Relaxed structures: GaGeTe on SbI3

In the stack, the two sheets are strained by up to about 3% to share a cell.

The stack (Ga26Ge26I24Sb8Te26), relaxed in r2SCAN+rVV10:
110
Lattice="14.7406 0 0 -7.3703 12.7657 0 0 0 29.57" pbc="T T F"
I 12.244 0.002 6.985
I 1.25 2.162 6.984
I 8.618 2.163 6.983
I -2.432 4.226 6.982
I 4.932 4.219 6.985
I 1.191 6.387 6.982
I 8.557 6.384 6.985
I -2.434 8.54 6.982
I 4.929 8.547 6.984
I 1.245 10.604 6.981
I 8.617 10.601 6.985
I -2.495 12.759 6.982
Sb 3.687 2.133 8.773
Sb 11.051 2.126 8.771
Sb -0.004 4.257 8.767
Sb 7.371 4.256 8.783
Sb 0 8.511 8.777
Sb 7.374 8.507 8.778
Sb -3.683 10.641 8.775
Sb 3.686 10.633 8.775
I 9.863 0.016 10.569
I -1.244 2.171 10.55
I 6.128 2.152 10.573
I 2.451 4.21 10.568
I 9.81 4.236 10.566
I -1.18 6.386 10.582
I 6.175 6.379 10.582
I 2.439 8.548 10.585
I 9.797 8.541 10.582
I -1.249 10.601 10.587
I 6.107 10.604 10.569
I -4.874 12.749 10.558
Te 2.578 0.839 14.426
Te 13.35 1.798 14.434
Te 9.38 2.775 14.412
Te 5.408 3.778 14.407
Te 1.434 4.76 14.416
Te -2.534 5.729 14.406
Te 8.252 6.713 14.404
Te 4.278 7.699 14.402
Te 0.304 8.681 14.399
Te -3.655 9.666 14.405
Te 7.128 10.649 14.422
Te 3.151 11.618 14.413
Te -0.823 12.611 14.398
Ga 0.318 0.174 15.669
Ga 11.082 1.146 15.664
Ga 7.108 2.132 15.655
Ga 3.141 3.129 15.662
Ga -0.828 4.1 15.66
Ga 9.945 5.068 15.658
Ga 5.976 6.064 15.654
Ga 2.001 7.052 15.657
Ga -1.96 8.023 15.654
Ga 8.823 9 15.657
Ga 4.853 9.992 15.657
Ga 0.877 10.971 15.654
Ga -3.087 11.954 15.656
Ge 0.31 0.172 18.092
Ge 11.084 1.148 18.091
Ge 7.118 2.134 18.088
Ge 3.147 3.12 18.09
Ge -0.826 4.098 18.089
Ge 9.949 5.08 18.088
Ge 5.982 6.063 18.086
Ge 2.009 7.041 18.088
Ge -1.963 8.025 18.087
Ge 8.812 9.011 18.087
Ge 4.845 9.986 18.087
Ge 0.875 10.968 18.088
Ge -3.092 11.959 18.088
Ge 8.818 0.493 18.881
Ge 4.849 1.485 18.881
Ge 0.878 2.465 18.882
Ge 11.649 3.44 18.882
Ge 7.683 4.426 18.88
Ge 3.713 5.409 18.88
Ge -0.261 6.388 18.882
Ge -4.23 7.371 18.88
Ge 6.547 8.353 18.881
Ge 2.577 9.331 18.88
Ge -1.395 10.317 18.88
Ge -5.36 11.304 18.881
Ge 5.415 12.279 18.881
Ga 8.812 0.501 21.313
Ga 4.847 1.476 21.312
Ga 0.875 2.457 21.313
Ga 11.648 3.45 21.313
Ga 7.684 4.431 21.31
Ga 3.72 5.403 21.31
Ga -0.25 6.387 21.313
Ga -4.228 7.38 21.31
Ga 6.544 8.352 21.311
Ga 2.578 9.33 21.311
Ga -1.39 10.317 21.312
Ga -5.366 11.298 21.311
Ga 5.403 12.275 21.311
Te 2.578 0.824 22.556
Te 13.347 1.804 22.555
Te 9.381 2.79 22.557
Te 5.416 3.769 22.557
Te 1.448 4.751 22.556
Te -2.525 5.739 22.556
Te 8.248 6.719 22.558
Te 4.279 7.697 22.558
Te 0.311 8.68 22.557
Te -3.659 9.665 22.558
Te 7.111 10.644 22.558
Te 3.141 11.625 22.557
Te -0.824 12.608 22.559
